Relaxed structures from a DFT study of CHCHCHC adsorbed on Al-terminated θ-CuAl2(001)

They can include metastable forms and reference structures, such as a clean host or a free molecule. Learned potentials proposed many of the starting structures, and made any amorphous part.

A slab (Al64C4Cu24H3), relaxed in rev-vdW-DF2 with the first 48 atoms held:
95
Lattice="12.0884 0 0 0 12.0884 0 0 0 25" pbc="T T F"
Al 3.979 0.957 6
Al 10.023 0.957 6
Al 0.957 2.065 6
Al 7.001 2.065 6
Al 5.088 3.979 6
Al 11.132 3.979 6
Al 2.065 5.088 6
Al 8.11 5.088 6
Al 3.979 7.001 6
Al 10.023 7.001 6
Al 0.957 8.11 6
Al 7.001 8.11 6
Al 5.088 10.023 6
Al 11.132 10.023 6
Al 2.065 11.132 6
Al 8.11 11.132 6
Cu 0 0 7.218
Cu 6.044 0 7.218
Cu 3.022 3.022 7.218
Cu 9.066 3.022 7.218
Cu 0 6.044 7.218
Cu 6.044 6.044 7.218
Cu 3.022 9.066 7.218
Cu 9.066 9.066 7.218
Al 2.065 0.957 8.435
Al 8.11 0.957 8.435
Al 5.088 2.065 8.435
Al 11.132 2.065 8.435
Al 0.957 3.979 8.435
Al 7.001 3.979 8.435
Al 3.979 5.088 8.435
Al 10.023 5.088 8.435
Al 2.065 7.001 8.435
Al 8.11 7.001 8.435
Al 5.088 8.11 8.435
Al 11.132 8.11 8.435
Al 0.957 10.023 8.435
Al 7.001 10.023 8.435
Al 3.979 11.132 8.435
Al 10.023 11.132 8.435
Cu 0 0 9.653
Cu 6.044 0 9.653
Cu 3.022 3.022 9.653
Cu 9.066 3.022 9.653
Cu 0 6.044 9.653
Cu 6.044 6.044 9.653
Cu 3.022 9.066 9.653
Cu 9.066 9.066 9.653
Al 3.968 0.938 10.795
Al 0.964 2.079 10.777
Al 7.009 2.065 10.825
Al 5.108 3.966 10.8
Al 11.148 3.965 10.781
Al 2.055 5.104 10.83
Al 8.088 5.08 10.835
Al 9.975 6.974 10.783
Al 6.985 8.101 10.809
Al 5.103 9.998 10.821
Al 11.178 9.98 10.801
Al 2.068 11.137 10.823
Al 8.122 11.135 10.833
Al 10.045 0.963 10.874
Al 3.971 7.029 10.892
Al 1.037 8.037 10.928
Cu 3.025 3.031 12.079
Cu 12.037 6.021 12.067
Cu 3.055 9.086 12.106
Cu 9.062 9.055 12.113
Cu 6.062 12.078 12.124
Cu 0.017 0.024 12.158
Cu 9.135 3.021 12.165
Cu 5.996 6.043 12.167
Al 3.885 5.148 13.038
Al 8.168 0.907 13.111
Al 2.089 1 13.135
Al 5.096 2.082 13.104
Al 11.471 2.361 13.067
Al 6.982 3.916 13.12
Al 9.983 5.165 13.112
Al 8.081 7.006 13.145
Al 11.136 8.085 13.101
Al 6.878 9.873 13.059
Al 0.919 9.96 13.125
Al 10.015 11.129 13.109
Al 3.939 11.213 13.084
Al 1.205 4.354 13.468
Al 5.032 8.022 13.471
Al 2.342 7.567 13.975
C 2.457 5.574 14.398
C 3.917 7.832 15.229
C 3.294 5.495 15.578
H 4.235 8.746 15.753
C 4.005 6.624 15.995
H 3.33 4.585 16.188
H 4.568 6.585 16.935

A slab (Al64C4Cu24H3), relaxed in rev-vdW-DF2 with the first 48 atoms held:
95
Lattice="12.0884 0 0 0 12.0884 0 0 0 25" pbc="T T F"
Al 3.979 0.957 6
Al 10.023 0.957 6
Al 0.957 2.065 6
Al 7.001 2.065 6
Al 5.088 3.979 6
Al 11.132 3.979 6
Al 2.065 5.088 6
Al 8.11 5.088 6
Al 3.979 7.001 6
Al 10.023 7.001 6
Al 0.957 8.11 6
Al 7.001 8.11 6
Al 5.088 10.023 6
Al 11.132 10.023 6
Al 2.065 11.132 6
Al 8.11 11.132 6
Cu 0 0 7.218
Cu 6.044 0 7.218
Cu 3.022 3.022 7.218
Cu 9.066 3.022 7.218
Cu 0 6.044 7.218
Cu 6.044 6.044 7.218
Cu 3.022 9.066 7.218
Cu 9.066 9.066 7.218
Al 2.065 0.957 8.435
Al 8.11 0.957 8.435
Al 5.088 2.065 8.435
Al 11.132 2.065 8.435
Al 0.957 3.979 8.435
Al 7.001 3.979 8.435
Al 3.979 5.088 8.435
Al 10.023 5.088 8.435
Al 2.065 7.001 8.435
Al 8.11 7.001 8.435
Al 5.088 8.11 8.435
Al 11.132 8.11 8.435
Al 0.957 10.023 8.435
Al 7.001 10.023 8.435
Al 3.979 11.132 8.435
Al 10.023 11.132 8.435
Cu 0 0 9.653
Cu 6.044 0 9.653
Cu 3.022 3.022 9.653
Cu 9.066 3.022 9.653
Cu 0 6.044 9.653
Cu 6.044 6.044 9.653
Cu 3.022 9.066 9.653
Cu 9.066 9.066 9.653
Al 3.959 0.921 10.803
Al 10.003 0.957 10.803
Al 7.019 2.026 10.836
Al 0.921 2.069 10.826
Al 5.088 3.921 10.807
Al 11.121 3.978 10.825
Al 2.061 5.093 10.819
Al 8.101 5.108 10.842
Al 3.961 7.003 10.841
Al 10.026 6.955 10.827
Al 0.974 8.115 10.796
Al 6.989 8.114 10.766
Al 5.103 10.01 10.788
Al 11.157 10.008 10.821
Al 2.057 11.111 10.835
Al 8.129 11.113 10.858
Cu 9.112 8.932 12.024
Cu 2.996 2.987 12.117
Cu 9.044 3.079 12.146
Cu 5.956 5.99 12.102
Cu 12.075 6.048 12.136
Cu 12.057 12.06 12.141
Cu 3.066 9.067 12.151
Cu 6.119 11.985 12.183
Al 5.249 8.284 13.036
Al 2.074 0.903 13.099
Al 8.184 0.97 13.12
Al 5.049 1.957 13.137
Al 11.088 2.057 13.144
Al 0.882 3.909 13.093
Al 6.838 3.857 13.052
Al 3.856 5.105 13.088
Al 9.983 5.172 13.103
Al 2.055 7.011 13.144
Al 0.93 9.953 13.088
Al 3.957 11.175 13.105
Al 7.784 7.106 13.188
Al 11.21 8.1 13.243
Al 10.02 11.181 13.242
Al 7.253 10.031 13.438
C 9.16 9.51 13.974
C 9.033 6.332 14.501
C 9.816 8.721 15.02
H 8.62 5.58 15.197
C 9.821 7.341 15.222
H 10.389 9.286 15.768
H 10.412 7.003 16.083

A slab (Al64C4Cu24H3), relaxed in rev-vdW-DF2 with the first 48 atoms held:
95
Lattice="12.0884 0 0 0 12.0884 0 0 0 25" pbc="T T F"
Al 3.979 0.957 6
Al 10.023 0.957 6
Al 0.957 2.065 6
Al 7.001 2.065 6
Al 5.088 3.979 6
Al 11.132 3.979 6
Al 2.065 5.088 6
Al 8.11 5.088 6
Al 3.979 7.001 6
Al 10.023 7.001 6
Al 0.957 8.11 6
Al 7.001 8.11 6
Al 5.088 10.023 6
Al 11.132 10.023 6
Al 2.065 11.132 6
Al 8.11 11.132 6
Cu 0 0 7.218
Cu 6.044 0 7.218
Cu 3.022 3.022 7.218
Cu 9.066 3.022 7.218
Cu 0 6.044 7.218
Cu 6.044 6.044 7.218
Cu 3.022 9.066 7.218
Cu 9.066 9.066 7.218
Al 2.065 0.957 8.435
Al 8.11 0.957 8.435
Al 5.088 2.065 8.435
Al 11.132 2.065 8.435
Al 0.957 3.979 8.435
Al 7.001 3.979 8.435
Al 3.979 5.088 8.435
Al 10.023 5.088 8.435
Al 2.065 7.001 8.435
Al 8.11 7.001 8.435
Al 5.088 8.11 8.435
Al 11.132 8.11 8.435
Al 0.957 10.023 8.435
Al 7.001 10.023 8.435
Al 3.979 11.132 8.435
Al 10.023 11.132 8.435
Cu 0 0 9.653
Cu 6.044 0 9.653
Cu 3.022 3.022 9.653
Cu 9.066 3.022 9.653
Cu 0 6.044 9.653
Cu 6.044 6.044 9.653
Cu 3.022 9.066 9.653
Cu 9.066 9.066 9.653
Al 3.98 0.932 10.793
Al 10.03 0.971 10.822
Al 0.954 2.067 10.85
Al 6.995 2.065 10.831
Al 5.099 3.947 10.809
Al 2.051 5.08 10.822
Al 8.108 5.107 10.791
Al 3.949 6.974 10.774
Al 10.004 7.002 10.791
Al 0.957 8.115 10.831
Al 11.164 10.012 10.809
Al 2.09 11.13 10.793
Al 8.137 11.161 10.774
Al 11.123 3.988 10.867
Al 7.003 8.108 10.852
Al 5.083 10.027 10.896
Cu 0.028 0.008 12.128
Cu 3.014 2.995 12.127
Cu 6.039 6.022 12.086
Cu 9.088 9.072 12.086
Cu 9.062 3.078 12.153
Cu 12.033 6.048 12.153
Cu 3.056 9.072 12.155
Cu 6.039 12.054 12.155
Al 2.277 0.745 13.028
Al 8.159 0.941 13.105
Al 5.09 2.054 13.128
Al 11.157 2.098 13.126
Al 6.934 3.941 13.104
Al 0.923 3.953 13.126
Al 3.949 5.096 13.091
Al 9.729 5.382 13.073
Al 2.081 6.951 13.106
Al 5.051 8.03 13.096
Al 11.169 8.175 13.105
Al 0.967 10.02 13.128
Al 7.08 10.06 13.095
Al 10.015 11.161 13.091
Al 7.839 7.272 13.451
Al 4.147 10.964 13.53
C 6.558 8.553 14.376
C 4.479 10.634 15.45
C 6.252 8.863 15.705
H 3.836 11.276 16.074
C 5.297 9.818 16.189
H 6.793 8.325 16.498
H 5.241 9.876 17.284

A slab (Al64C4Cu24H3), relaxed in rev-vdW-DF2 with the first 48 atoms held:
95
Lattice="12.0884 0 0 0 12.0884 0 0 0 25" pbc="T T F"
Al 3.979 0.957 6
Al 10.023 0.957 6
Al 0.957 2.065 6
Al 7.001 2.065 6
Al 5.088 3.979 6
Al 11.132 3.979 6
Al 2.065 5.088 6
Al 8.11 5.088 6
Al 3.979 7.001 6
Al 10.023 7.001 6
Al 0.957 8.11 6
Al 7.001 8.11 6
Al 5.088 10.023 6
Al 11.132 10.023 6
Al 2.065 11.132 6
Al 8.11 11.132 6
Cu 0 0 7.218
Cu 6.044 0 7.218
Cu 3.022 3.022 7.218
Cu 9.066 3.022 7.218
Cu 0 6.044 7.218
Cu 6.044 6.044 7.218
Cu 3.022 9.066 7.218
Cu 9.066 9.066 7.218
Al 2.065 0.957 8.435
Al 8.11 0.957 8.435
Al 5.088 2.065 8.435
Al 11.132 2.065 8.435
Al 0.957 3.979 8.435
Al 7.001 3.979 8.435
Al 3.979 5.088 8.435
Al 10.023 5.088 8.435
Al 2.065 7.001 8.435
Al 8.11 7.001 8.435
Al 5.088 8.11 8.435
Al 11.132 8.11 8.435
Al 0.957 10.023 8.435
Al 7.001 10.023 8.435
Al 3.979 11.132 8.435
Al 10.023 11.132 8.435
Cu 0 0 9.653
Cu 6.044 0 9.653
Cu 3.022 3.022 9.653
Cu 9.066 3.022 9.653
Cu 0 6.044 9.653
Cu 6.044 6.044 9.653
Cu 3.022 9.066 9.653
Cu 9.066 9.066 9.653
Al 3.971 0.94 10.815
Al 10.033 0.962 10.812
Al 0.934 2.117 10.838
Al 6.984 2.079 10.814
Al 5.093 3.978 10.821
Al 2.05 5.066 10.829
Al 8.105 5.096 10.796
Al 3.956 6.981 10.791
Al 9.989 6.976 10.814
Al 0.954 8.099 10.842
Al 6.986 8.108 10.827
Al 5.088 9.997 10.816
Al 11.152 10.035 10.784
Al 2.064 11.128 10.82
Al 8.12 11.158 10.824
Al 11.114 3.981 10.879
Cu 0.027 0.048 12.144
Cu 3.032 3.036 12.138
Cu 9.053 3.023 12.115
Cu 12.012 6.031 12.088
Cu 6.058 6.051 12.11
Cu 2.977 9.028 12.144
Cu 9.014 9.097 12.109
Cu 6.05 12.078 12.12
Al 11.102 8.245 13.041
Al 2.192 0.873 13.058
Al 8.144 0.917 13.1
Al 5.153 2.097 13.097
Al 11.08 2.067 13.133
Al 6.979 3.972 13.114
Al 3.973 5.204 13.062
Al 8.188 6.936 13.073
Al 6.883 9.936 13.078
Al 0.918 10.014 13.116
Al 3.998 11.088 13.13
Al 10.021 11.161 13.103
Al 5.034 8.053 13.158
Al 9.933 5.014 13.312
Al 2.055 7.064 13.367
Al 1.289 4.002 13.495
C 0.66 5.859 14.007
C 11.933 3.127 14.592
C 11.69 5.603 14.948
C 11.215 4.296 15.176
H 0.113 2.377 15.357
H 11.212 6.416 15.517
H 10.489 4.148 15.987

A slab (Al64C4Cu24H3), relaxed in rev-vdW-DF2 with the first 48 atoms held:
95
Lattice="12.0884 0 0 0 12.0884 0 0 0 25" pbc="T T F"
Al 3.979 0.957 6
Al 10.023 0.957 6
Al 0.957 2.065 6
Al 7.001 2.065 6
Al 5.088 3.979 6
Al 11.132 3.979 6
Al 2.065 5.088 6
Al 8.11 5.088 6
Al 3.979 7.001 6
Al 10.023 7.001 6
Al 0.957 8.11 6
Al 7.001 8.11 6
Al 5.088 10.023 6
Al 11.132 10.023 6
Al 2.065 11.132 6
Al 8.11 11.132 6
Cu 0 0 7.218
Cu 6.044 0 7.218
Cu 3.022 3.022 7.218
Cu 9.066 3.022 7.218
Cu 0 6.044 7.218
Cu 6.044 6.044 7.218
Cu 3.022 9.066 7.218
Cu 9.066 9.066 7.218
Al 2.065 0.957 8.435
Al 8.11 0.957 8.435
Al 5.088 2.065 8.435
Al 11.132 2.065 8.435
Al 0.957 3.979 8.435
Al 7.001 3.979 8.435
Al 3.979 5.088 8.435
Al 10.023 5.088 8.435
Al 2.065 7.001 8.435
Al 8.11 7.001 8.435
Al 5.088 8.11 8.435
Al 11.132 8.11 8.435
Al 0.957 10.023 8.435
Al 7.001 10.023 8.435
Al 3.979 11.132 8.435
Al 10.023 11.132 8.435
Cu 0 0 9.653
Cu 6.044 0 9.653
Cu 3.022 3.022 9.653
Cu 9.066 3.022 9.653
Cu 0 6.044 9.653
Cu 6.044 6.044 9.653
Cu 3.022 9.066 9.653
Cu 9.066 9.066 9.653
Al 10.033 0.94 10.83
Al 3.999 0.964 10.834
Al 0.941 2.078 10.781
Al 6.98 2.078 10.8
Al 5.079 3.979 10.825
Al 11.125 3.964 10.777
Al 8.12 5.105 10.795
Al 3.967 6.997 10.834
Al 10.02 6.994 10.821
Al 6.985 8.134 10.821
Al 0.91 8.152 10.801
Al 5.104 10.031 10.809
Al 2.113 11.158 10.784
Al 2.044 5.081 10.874
Al 11.052 10.095 10.928
Al 8.118 11.103 10.892
Cu 0.049 0.023 12.068
Cu 9.063 3.013 12.079
Cu 6.026 6.054 12.124
Cu 9.034 9.044 12.103
Cu 3.026 9.077 12.114
Cu 6.093 0 12.167
Cu 2.954 3.023 12.165
Cu 12.072 6.018 12.157
Al 8.204 0.895 13.037
Al 2.104 0.879 13.112
Al 5.107 2.127 13.12
Al 0.619 3.683 13.067
Al 6.991 3.962 13.104
Al 10 5.043 13.136
Al 3.921 5.136 13.111
Al 8.15 6.918 13.083
Al 2.073 7.003 13.109
Al 11.169 8.168 13.124
Al 5.211 8.261 13.059
Al 0.95 10.045 13.101
Al 4.007 11.127 13.145
Al 10.882 1.692 13.47
Al 7.061 10.108 13.471
Al 9.754 10.569 13.964
C 9.631 0.471 14.399
C 8.187 10.29 15.224
C 8.805 0.536 15.587
H 7.876 9.37 15.742
C 8.101 11.491 16
H 8.772 1.441 16.206
H 7.547 11.519 16.945
